Relaxed structures from a DFT study of an O vacancy near the interface of amorphous HfO2 on amorphous InGa3Zn2O8

They can include metastable forms and reference structures, such as a clean host or a free molecule. Learned potentials proposed many of the starting structures, and made any amorphous part.

A periodic cell (Ga30Hf40In10O159Zn20), relaxed in r2SCAN:
259
Lattice="11 0 0 0 11 0 0 0 25.96" pbc="T T T"
Ga 0.898 4.812 0.238
O 0.669 1.302 0.34
Ga 1.873 9.304 0.547
O 4.332 10.972 0.64
O 4.578 5.698 0.695
O 0.688 7.919 0.738
O 3.533 8.434 0.894
Zn 4.816 1.87 1.008
O 10.302 5.783 0.96
In 9.751 2.433 1.081
O 7.702 9.959 1.317
Zn 7.312 0.851 1.728
O 1.885 5.485 1.698
O 7.222 5.856 1.701
Zn 7.133 7.959 1.802
In 9.802 9.84 1.834
O 1.046 10.322 1.885
Ga 1.425 1.28 2.1
O 3.184 2.012 2.147
O 6.274 2.597 2.131
Ga 4.548 9.761 2.09
Zn 5.798 4.549 2.164
O 0.613 3.037 2.333
Ga 0.548 6.756 2.277
O 9.122 7.787 2.265
O 9.351 0.868 2.459
O 8.909 3.703 2.54
Ga 8.931 5.578 2.531
In 3.503 6.766 2.48
Zn 2.694 3.818 2.708
O 5.279 8.066 2.844
O 5.786 0.044 2.982
O 1.729 7.862 3.146
O 4.286 4.912 3.37
O 3.35 10.153 3.434
O 10.618 5.784 3.562
Zn 4.071 0.986 3.69
Zn 7.624 2.799 3.66
Ga 1.507 9.669 3.711
Ga 0.209 4.052 3.87
O 1.188 0.755 4.003
O 10.344 9.648 3.968
O 8.181 6.08 4.249
In 10.104 0.799 4.51
O 1.941 4.259 4.54
In 9.118 7.95 4.469
Ga 6.775 10.66 4.473
Ga 5.506 7.907 4.705
O 7.159 8.894 4.654
O 8.027 1.018 4.915
O 3.469 6.905 4.871
O 10.255 2.966 5.006
O 6.601 3.589 5.04
O 3.711 1.958 5.237
Ga 3.496 5.06 5.164
Ga 7.224 5.208 5.516
O 1.651 9.378 5.583
O 5.893 6.444 5.704
O 5.911 0.231 5.994
In 1.926 1.219 5.979
Zn 5.095 2.89 6.123
Ga 2.794 8.076 6.101
O 4.61 8.719 6.331
O 9.758 7.927 6.449
O 10.832 0.345 6.55
Zn 0.036 9.345 6.686
Ga 7.473 1.133 6.772
Ga 10.478 3.405 6.782
O 4.099 4.505 6.836
Ga 4.768 10.4 7.138
O 1.12 2.694 7.244
O 10.511 5.174 7.221
O 7.9 5.236 7.258
O 3.061 0.053 7.422
Zn 5.672 7.247 7.407
O 6.306 2.345 7.565
O 9.111 2.339 7.563
Ga 9.098 6.648 7.598
O 2.054 7.534 7.708
O 8.32 10.782 7.8
Zn 0.958 5.956 8.059
Ga 9.941 0.653 8.217
O 7.387 7.68 8.267
In 7.693 3.634 8.63
Ga 4.241 4.668 8.733
O 0.387 9.861 8.691
O 5.765 10.458 8.681
Zn 1.877 2.518 8.924
O 4.55 6.657 8.88
Ga 7.438 9.46 8.878
Ga 2.212 10.33 8.895
Zn 5.436 1.548 9.201
O 10.202 6.92 9.182
O 3.801 2.894 9.26
O 2.359 5.483 9.447
Ga 2.857 7.424 9.459
O 3.482 9.201 9.626
O 6.019 4.616 9.657
O 2.01 0.756 10.021
O 7.169 2.057 10.046
Ga 10.718 8.667 9.999
O 9.905 1.069 10.075
O 8.928 9.316 10.139
In 6.292 6.662 10.207
O 8.866 4.176 10.432
O 1.034 3.128 10.57
Ga 9.543 5.895 10.618
O 1.359 7.85 10.644
O 6.39 8.856 10.556
Ga 4.844 9.948 10.736
O 4.891 0.78 10.918
Ga 8.268 0.975 11.015
Ga 1.707 4.785 11.049
Zn 0.526 0.34 11.123
O 8.132 6.83 11.241
In 3.3 2.013 11.317
Zn 7.042 3.51 11.458
O 0.01 5.402 11.631
In 10.237 2.994 11.701
Ga 7.942 8.744 11.683
O 3.228 4.076 11.857
O 4.976 6.75 11.862
O 10.996 9.569 11.861
O 7.838 10.671 12.244
O 8.226 2.214 12.515
Ga 4.504 5.163 12.531
O 4.476 9.518 12.491
Ga 1.085 8.14 12.563
O 10.743 1.141 12.704
O 6.002 4.137 12.889
O 2.531 1.003 12.972
O 2.127 6.503 12.952
Zn 5.601 8.117 13.184
Zn 9.863 10.415 13.203
O 0.651 3.594 13.331
O 7.514 8.259 13.412
O 10.556 7.429 13.468
Zn 3.339 10.354 13.7
Hf 0.365 5.561 13.753
Hf 7.165 0.793 14.043
Hf 1.122 1.796 14.177
O 2.007 8.767 14.194
O 5.4 1.916 14.426
O 4.194 5.302 14.428
Zn 8.76 7.212 14.421
O 9.544 5.306 14.636
O 8.713 10.621 14.739
Hf 3.133 7.046 14.758
Hf 5.56 3.91 14.931
O 4.894 8.009 15.004
O 0.432 0.033 15.205
O 6 10.639 15.325
O 7.976 2.065 15.39
O 10.499 2.38 15.366
O 1.539 5.796 15.383
O 2.485 2.388 15.56
O 3.183 10.662 15.641
O 7.093 4.818 15.742
Hf 9.066 3.81 15.842
Hf 9.64 0.759 16.102
Hf 4.545 1.088 16.138
O 7.915 7.635 16.245
Hf 1.462 9.595 16.225
Hf 6.179 8.874 16.445
O 4.819 3.259 16.675
O 2.663 7.697 16.689
O 10.917 7.933 16.664
O 0.17 4.174 16.998
Hf 1.965 3.088 17.331
Hf 0.97 6.287 17.268
O 5.47 7.185 17.536
O 10.281 10.346 17.488
O 5.93 1.105 17.62
O 8.718 4.495 17.624
Hf 7.051 5.819 17.624
Hf 9.205 8.471 17.756
O 7.606 9.766 17.765
O 9.362 1.848 17.855
O 3.407 1.725 18.006
O 5.031 9.636 18.03
O 2.139 10.039 17.995
O 2.396 4.919 18.126
O 0.844 1.9 18.516
Hf 3.749 8.052 18.492
Hf 5.303 2.778 18.732
O 6.124 4.616 18.826
O 8.304 6.911 18.763
Hf 10.198 3.642 18.858
O 10.857 5.75 18.937
O 1.72 7.482 19.04
Hf 10.136 0.471 19.208
Hf 6.483 10.918 19.24
Hf 2.764 0.394 19.432
O 10.224 8.423 19.534
O 6.974 2.046 19.761
O 3.91 6.476 19.817
O 4.707 0.895 20.038
Hf 1.837 5.626 20.062
O 3.316 9.415 20.142
O 8.457 10.756 20.088
O 8.906 4.485 20.171
O 0.807 10.84 20.218
O 0.809 3.886 20.32
O 4.369 3.47 20.44
O 9.873 2.095 20.475
Hf 9.526 6.445 20.461
Hf 0.978 8.793 20.577
O 6.224 9.727 20.964
O 2.433 1.663 21.1
Hf 7.726 3.185 21.247
Hf 4.731 5.313 21.339
O 0.465 6.783 21.31
O 8.158 7.671 21.326
Hf 0.591 2.254 21.547
O 6.704 4.891 21.788
Hf 8.196 9.607 21.821
O 2.676 5.536 21.867
Hf 4.439 9.024 21.911
O 10.374 9.455 21.944
Hf 4.291 2.001 22.014
O 5.374 7.168 22.078
O 2.333 8.421 22.18
O 9.181 5.634 22.409
O 6.299 2.12 22.472
O 4.257 10.949 22.514
O 4.315 3.956 22.944
Hf 7.316 6.641 22.932
O 8.742 2.802 22.957
O 0.503 3.46 23.113
O 0.505 0.907 23.212
Hf 1.663 6.766 23.17
O 7.333 8.653 23.501
O 8.759 10.735 23.49
Hf 10.743 10.132 23.786
Hf 9.675 4.385 23.915
O 3.211 1.698 24.008
O 0.318 8.166 23.976
O 4.356 8.911 24.026
Hf 7.151 2.159 24.4
O 5.876 5.913 24.431
O 3.172 6.36 24.422
O 0.35 5.764 24.539
O 6.113 0.268 24.637
Hf 3.955 10.847 24.565
Hf 1.31 2.184 24.657
O 8.573 6.417 24.682
Hf 4.196 4.456 24.865
O 1.954 10.23 24.925
O 8.073 3.86 25.109
Hf 7.553 9.955 25.163
O 5.465 2.951 25.386
Hf 10.21 7.331 25.448
Hf 4.724 7.428 25.368
O 10.716 3.468 25.515
O 2.369 3.808 25.482
O 9.661 9.389 25.538
O 8.249 1.205 25.848
Zn 7.235 5.431 25.821
O 6.399 8.33 25.933

A periodic cell (Ga30Hf40In10O159Zn20, charge +2), relaxed in r2SCAN:
259
Lattice="11 0 0 0 11 0 0 0 25.96" pbc="T T T"
Ga 0.901 4.809 0.234
O 0.664 1.303 0.362
Ga 1.863 9.314 0.557
O 4.573 5.696 0.724
O 4.327 10.973 0.658
O 0.64 7.964 0.781
O 3.52 8.434 0.907
Zn 4.806 1.871 1.006
O 10.301 5.791 0.97
In 9.752 2.431 1.084
O 7.703 9.956 1.323
Zn 7.301 0.848 1.712
O 1.878 5.489 1.704
O 7.226 5.855 1.703
Zn 7.129 7.956 1.794
In 9.803 9.833 1.826
O 1.054 10.335 1.918
Ga 1.428 1.286 2.112
O 6.257 2.611 2.145
Zn 5.766 4.566 2.116
Ga 4.539 9.766 2.099
O 3.186 2.015 2.177
Ga 0.544 6.761 2.283
O 9.103 7.791 2.3
O 0.621 3.036 2.354
O 9.352 0.864 2.464
Ga 8.932 5.584 2.531
In 3.498 6.77 2.464
O 8.918 3.703 2.558
Zn 2.688 3.827 2.716
O 5.272 8.073 2.854
O 5.787 0.057 2.99
O 1.731 7.858 3.166
O 4.28 4.922 3.387
O 3.362 10.154 3.47
Zn 7.588 2.839 3.645
O 10.615 5.791 3.572
Zn 4.07 0.995 3.709
Ga 1.516 9.668 3.721
Ga 0.208 4.064 3.87
O 1.185 0.762 4.035
O 10.323 9.659 3.985
O 8.184 6.08 4.262
In 10.097 0.812 4.496
In 9.093 7.963 4.469
Ga 6.772 10.667 4.474
O 1.936 4.27 4.566
Ga 5.477 7.911 4.709
O 7.134 8.904 4.688
O 8.028 1.016 4.921
O 3.486 6.932 4.883
O 10.274 2.973 5.019
O 6.616 3.582 5.089
Ga 3.487 5.086 5.164
O 3.696 1.966 5.263
Ga 7.216 5.222 5.519
O 1.636 9.378 5.593
O 5.897 6.464 5.718
O 5.895 0.264 5.981
In 1.904 1.252 5.991
Zn 5.068 2.921 6.141
Ga 2.784 8.086 6.108
O 4.597 8.74 6.342
O 9.745 7.937 6.446
O 10.816 0.354 6.55
Zn 0.02 9.356 6.677
Ga 7.455 1.164 6.757
Ga 10.459 3.435 6.783
O 4.086 4.549 6.843
Ga 4.756 10.43 7.123
O 1.064 2.669 7.291
O 10.526 5.185 7.277
O 7.918 5.255 7.251
O 3.044 0.063 7.406
Zn 5.677 7.282 7.406
O 9.079 2.363 7.532
O 6.29 2.361 7.571
Ga 9.101 6.665 7.599
O 2.047 7.522 7.705
O 8.305 10.81 7.783
Ga 9.918 0.693 8.187
Zn 0.945 5.965 8.166
O 7.393 7.709 8.265
In 7.669 3.657 8.62
Ga 4.243 4.725 8.75
O 0.391 9.868 8.679
O 5.755 10.472 8.657
Zn 1.877 2.655 8.947
O 4.551 6.713 8.878
Ga 7.426 9.496 8.867
Ga 2.202 10.381 8.896
Zn 5.436 1.606 9.213
O 3.805 2.953 9.217
O 10.185 6.968 9.184
Ga 2.853 7.463 9.444
O 2.371 5.544 9.533
O 6.021 4.686 9.623
O 3.448 9.24 9.644
O 1.953 0.822 9.977
O 9.929 1.11 10.02
Ga 10.693 8.709 9.992
O 7.167 2.104 10.065
O 8.917 9.393 10.134
In 6.303 6.719 10.201
O 8.873 4.25 10.304
O 6.389 8.897 10.529
Ga 9.521 5.942 10.623
O 1.322 7.853 10.612
O 1.176 3.243 10.654
Ga 4.848 9.988 10.721
O 4.802 0.812 10.845
Ga 8.328 1.068 11.035
Zn 0.504 0.333 11.091
O 8.131 6.907 11.233
In 3.243 2.057 11.304
Ga 1.812 4.947 11.252
Zn 7.171 3.58 11.474
In 10.342 3.073 11.665
O 10.914 5.343 11.666
Ga 7.929 8.863 11.683
O 3.38 4.084 11.826
O 5.015 6.758 11.876
O 10.986 9.56 11.852
O 7.684 10.799 12.197
O 8.467 2.384 12.409
Ga 4.648 5.138 12.535
Ga 1.071 8.086 12.513
O 4.553 9.574 12.489
O 10.802 1.149 12.668
O 2.074 6.354 12.798
O 6.123 4.121 12.93
O 2.555 1.002 12.962
Zn 5.618 8.137 13.191
O 0.741 3.605 13.357
O 7.53 8.336 13.395
Zn 10.125 10.4 13.389
O 10.556 7.428 13.471
Zn 3.331 10.336 13.668
Hf 0.291 5.534 13.794
Hf 7.102 0.653 14.079
O 2.059 8.678 14.065
Hf 1.138 1.785 14.164
O 5.376 1.862 14.446
O 4.21 5.263 14.4
Zn 8.747 7.24 14.41
O 9.482 5.267 14.627
Hf 3.149 7.008 14.715
O 8.721 10.562 14.705
Hf 5.544 3.849 14.951
O 4.903 7.955 14.991
O 0.4 10.928 15.099
O 1.536 5.814 15.341
O 5.976 10.564 15.329
O 7.962 1.993 15.357
O 10.501 2.327 15.352
O 2.497 2.301 15.582
O 3.159 10.596 15.61
Hf 9.032 3.751 15.832
O 7.074 4.742 15.773
Hf 9.619 0.722 16.086
Hf 4.487 1.052 16.153
O 7.919 7.594 16.23
Hf 1.46 9.544 16.24
Hf 6.178 8.809 16.467
O 2.675 7.684 16.645
O 4.773 3.235 16.691
O 10.923 7.9 16.651
O 0.191 4.16 16.966
Hf 1.973 3.064 17.336
Hf 0.977 6.25 17.262
O 5.469 7.131 17.53
O 10.301 10.323 17.46
O 5.902 1.069 17.608
O 8.732 4.461 17.611
Hf 7.056 5.767 17.638
Hf 9.213 8.439 17.749
O 7.613 9.736 17.744
O 9.347 1.82 17.826
O 3.39 1.679 18.017
O 5.032 9.588 18.033
O 2.117 10.033 17.983
O 2.403 4.902 18.117
O 0.818 1.911 18.507
Hf 3.752 8.004 18.49
Hf 5.295 2.741 18.742
Hf 10.209 3.62 18.847
O 6.134 4.573 18.845
O 8.306 6.884 18.756
O 10.86 5.722 18.928
O 1.724 7.455 19.018
Hf 10.134 0.454 19.191
Hf 6.485 10.89 19.233
Hf 2.77 0.357 19.455
O 10.228 8.397 19.522
O 6.973 2.01 19.754
O 3.915 6.446 19.811
O 4.71 0.87 20.043
Hf 1.839 5.603 20.064
O 3.314 9.384 20.13
O 8.46 10.725 20.07
O 8.914 4.461 20.168
O 0.8 10.818 20.206
O 0.813 3.867 20.326
O 4.36 3.444 20.443
O 9.874 2.072 20.461
Hf 9.525 6.422 20.459
Hf 0.972 8.771 20.571
O 6.222 9.707 20.955
O 2.428 1.633 21.103
Hf 7.725 3.162 21.237
Hf 4.736 5.29 21.337
O 0.468 6.765 21.304
O 8.158 7.652 21.325
Hf 0.587 2.234 21.547
O 6.708 4.873 21.791
Hf 8.189 9.59 21.814
O 2.682 5.525 21.869
Hf 4.439 9.006 21.912
O 10.37 9.434 21.942
Hf 4.289 1.982 22.018
O 5.368 7.148 22.082
O 2.335 8.408 22.174
O 9.184 5.623 22.414
O 6.297 2.108 22.475
O 4.257 10.932 22.52
O 8.747 2.782 22.947
O 4.316 3.94 22.947
Hf 7.311 6.628 22.929
O 0.508 3.441 23.119
O 0.503 0.894 23.219
Hf 1.669 6.757 23.166
O 7.309 8.647 23.494
O 8.749 10.721 23.488
Hf 10.733 10.123 23.777
Hf 9.685 4.362 23.898
O 3.214 1.69 24.015
O 0.338 8.166 23.987
O 4.347 8.899 24.032
Hf 7.151 2.157 24.399
O 5.865 5.905 24.447
O 3.164 6.344 24.439
O 0.354 5.758 24.544
Hf 3.959 10.839 24.569
O 6.113 0.266 24.656
Hf 1.312 2.168 24.665
O 8.565 6.444 24.685
Hf 4.193 4.444 24.857
O 1.957 10.242 24.945
O 8.072 3.866 25.088
Hf 7.548 9.937 25.155
O 5.466 2.95 25.404
Hf 10.215 7.322 25.437
Hf 4.717 7.421 25.366
O 10.716 3.467 25.525
O 2.37 3.795 25.499
O 9.652 9.385 25.541
Zn 7.25 5.436 25.816
O 8.247 1.223 25.868
O 6.386 8.33 25.944

A periodic cell (Ga30Hf40In10O159Zn20, charge +1, net moment 1 μB), relaxed in r2SCAN:
259
Lattice="11 0 0 0 11 0 0 0 25.96" pbc="T T T"
Ga 0.9 4.808 0.236
O 0.669 1.302 0.351
Ga 1.868 9.309 0.553
O 4.329 10.972 0.647
O 4.576 5.694 0.708
O 0.669 7.936 0.754
O 3.527 8.434 0.899
Zn 4.81 1.869 1.009
O 10.301 5.786 0.963
In 9.75 2.433 1.082
O 7.701 9.958 1.317
Zn 7.306 0.85 1.72
O 1.882 5.486 1.7
O 7.224 5.858 1.7
Zn 7.13 7.959 1.798
In 9.801 9.838 1.831
O 1.048 10.328 1.902
Ga 1.426 1.283 2.108
O 6.265 2.606 2.135
Zn 5.78 4.56 2.137
Ga 4.543 9.765 2.096
O 3.184 2.014 2.163
O 0.615 3.037 2.343
Ga 0.545 6.758 2.278
O 9.114 7.791 2.283
O 9.349 0.867 2.46
O 8.91 3.704 2.548
Ga 8.931 5.581 2.533
In 3.499 6.77 2.472
Zn 2.693 3.823 2.714
O 5.274 8.072 2.848
O 5.784 0.053 2.986
O 1.728 7.862 3.153
O 4.283 4.921 3.379
O 3.353 10.154 3.452
O 10.616 5.788 3.565
Zn 4.067 0.99 3.705
Zn 7.601 2.82 3.654
Ga 1.509 9.669 3.719
Ga 0.21 4.059 3.869
O 1.185 0.761 4.021
O 10.331 9.657 3.977
O 8.182 6.081 4.256
In 10.098 0.809 4.503
In 9.101 7.961 4.469
Ga 6.77 10.666 4.474
O 1.939 4.267 4.553
Ga 5.485 7.913 4.708
O 7.142 8.902 4.671
O 8.024 1.021 4.917
O 3.478 6.924 4.875
O 10.264 2.975 5.013
O 6.606 3.587 5.069
O 3.7 1.971 5.25
Ga 3.49 5.079 5.165
Ga 7.218 5.218 5.518
O 1.638 9.373 5.589
O 5.894 6.459 5.712
O 5.898 0.252 5.988
In 1.91 1.252 5.989
Zn 5.075 2.915 6.137
Ga 2.785 8.08 6.109
O 4.599 8.733 6.339
O 9.747 7.937 6.448
O 10.822 0.355 6.55
Zn 0.024 9.355 6.682
Ga 7.458 1.155 6.764
Ga 10.458 3.43 6.782
O 4.087 4.537 6.843
Ga 4.757 10.42 7.131
O 1.079 2.691 7.276
O 7.908 5.25 7.255
O 10.517 5.187 7.261
O 3.047 0.063 7.409
Zn 5.677 7.271 7.407
O 9.086 2.357 7.543
O 6.291 2.357 7.571
Ga 9.1 6.66 7.598
O 2.046 7.52 7.708
O 8.308 10.803 7.792
Zn 0.948 5.954 8.146
Ga 9.924 0.682 8.198
O 7.393 7.702 8.268
In 7.673 3.65 8.627
Ga 4.241 4.709 8.749
O 0.381 9.869 8.686
O 5.754 10.468 8.67
Zn 1.86 2.635 8.948
O 4.55 6.696 8.88
Ga 7.428 9.486 8.874
Ga 2.199 10.372 8.893
Zn 5.429 1.592 9.212
O 3.796 2.938 9.232
O 10.185 6.953 9.19
Ga 2.854 7.453 9.448
O 2.365 5.531 9.527
O 6.019 4.664 9.643
O 3.451 9.232 9.636
O 1.956 0.809 9.986
O 9.915 1.106 10.042
Ga 10.694 8.694 9.995
O 7.163 2.088 10.062
O 8.918 9.38 10.149
In 6.302 6.703 10.204
O 8.87 4.222 10.355
O 6.386 8.88 10.539
Ga 9.522 5.929 10.627
O 1.327 7.851 10.624
O 1.143 3.219 10.654
Ga 4.845 9.978 10.717
O 4.817 0.804 10.867
Ga 8.301 1.03 11.031
Zn 0.497 0.331 11.094
Ga 1.787 4.918 11.223
O 8.131 6.889 11.247
In 3.246 2.046 11.301
Zn 7.136 3.55 11.473
In 10.302 3.046 11.678
O 10.931 5.356 11.67
Ga 7.926 8.837 11.693
O 3.341 4.076 11.853
O 5.003 6.753 11.876
O 10.994 9.565 11.868
O 7.672 10.763 12.204
O 8.391 2.313 12.456
Ga 4.621 5.138 12.531
Ga 1.077 8.097 12.524
O 4.513 9.542 12.477
O 10.792 1.151 12.681
O 2.085 6.382 12.834
O 6.108 4.133 12.928
O 2.554 1.006 12.972
Zn 5.61 8.133 13.185
O 0.709 3.603 13.366
O 7.52 8.316 13.41
Zn 10.115 10.395 13.388
O 10.559 7.437 13.485
Zn 3.336 10.344 13.668
Hf 0.304 5.545 13.787
Hf 7.131 0.705 14.052
O 2.046 8.696 14.103
Hf 1.136 1.791 14.166
O 5.389 1.884 14.437
O 4.211 5.272 14.41
Zn 8.745 7.23 14.41
O 9.494 5.28 14.635
Hf 3.146 7.011 14.717
O 8.72 10.586 14.704
Hf 5.558 3.87 14.947
O 4.897 7.972 14.995
O 0.399 10.939 15.113
O 5.992 10.594 15.318
O 7.974 2.021 15.372
O 10.512 2.333 15.375
O 1.539 5.809 15.353
O 2.499 2.322 15.578
O 3.17 10.616 15.612
Hf 9.051 3.768 15.841
O 7.086 4.768 15.77
Hf 9.617 0.733 16.096
Hf 4.511 1.066 16.141
O 7.919 7.609 16.236
Hf 1.475 9.553 16.222
Hf 6.18 8.834 16.45
O 4.793 3.24 16.686
O 2.676 7.686 16.653
O 10.924 7.911 16.655
O 0.182 4.167 16.973
Hf 1.969 3.069 17.332
Hf 0.977 6.263 17.263
O 5.473 7.149 17.53
O 10.288 10.332 17.471
O 5.912 1.079 17.609
O 8.729 4.47 17.62
Hf 7.056 5.784 17.635
O 7.61 9.747 17.747
O 9.349 1.829 17.84
Hf 9.212 8.45 17.75
O 3.396 1.695 18.013
O 5.031 9.603 18.024
O 2.123 10.038 17.977
O 2.401 4.904 18.116
O 0.824 1.908 18.508
Hf 3.755 8.016 18.485
Hf 5.298 2.752 18.737
O 6.13 4.586 18.839
O 8.309 6.892 18.758
Hf 10.207 3.626 18.852
O 10.862 5.73 18.93
O 1.726 7.463 19.02
Hf 10.137 0.459 19.197
Hf 6.486 10.899 19.233
Hf 2.771 0.366 19.444
O 10.229 8.405 19.524
O 6.975 2.02 19.754
O 3.915 6.452 19.81
O 4.711 0.875 20.038
Hf 1.841 5.609 20.061
O 3.316 9.392 20.127
O 8.461 10.733 20.074
O 8.914 4.467 20.17
O 0.806 10.823 20.206
O 0.816 3.872 20.322
O 4.364 3.451 20.441
O 9.876 2.078 20.468
Hf 9.528 6.428 20.459
Hf 0.977 8.776 20.57
O 6.224 9.712 20.955
O 2.432 1.641 21.097
Hf 7.725 3.168 21.24
Hf 4.736 5.295 21.337
O 0.47 6.77 21.302
O 8.16 7.657 21.322
Hf 0.591 2.24 21.547
O 6.708 4.877 21.788
Hf 8.194 9.594 21.815
O 2.681 5.527 21.866
Hf 4.44 9.01 21.909
O 10.375 9.442 21.938
Hf 4.29 1.987 22.017
O 5.372 7.154 22.076
O 2.337 8.41 22.172
O 9.185 5.627 22.41
O 6.298 2.109 22.47
O 4.257 10.935 22.514
O 4.317 3.944 22.945
Hf 7.316 6.631 22.929
O 8.743 2.79 22.95
O 0.506 3.447 23.114
O 0.506 0.898 23.214
Hf 1.668 6.757 23.167
O 7.323 8.647 23.494
O 8.756 10.724 23.486
Hf 10.74 10.123 23.779
Hf 9.68 4.371 23.906
O 3.212 1.69 24.008
O 0.328 8.162 23.976
O 4.353 8.901 24.026
Hf 7.15 2.155 24.398
O 5.872 5.907 24.437
O 3.17 6.35 24.428
O 0.354 5.758 24.54
O 6.113 0.263 24.643
Hf 3.957 10.839 24.566
Hf 1.312 2.174 24.661
O 8.571 6.425 24.681
Hf 4.196 4.448 24.861
O 1.956 10.233 24.933
O 8.073 3.86 25.098
Hf 7.552 9.945 25.157
O 5.465 2.947 25.393
Hf 10.214 7.325 25.44
Hf 4.722 7.423 25.367
O 10.716 3.466 25.519
O 2.37 3.799 25.488
O 9.658 9.384 25.537
Zn 7.244 5.432 25.818
O 8.248 1.21 25.854
O 6.395 8.328 25.935
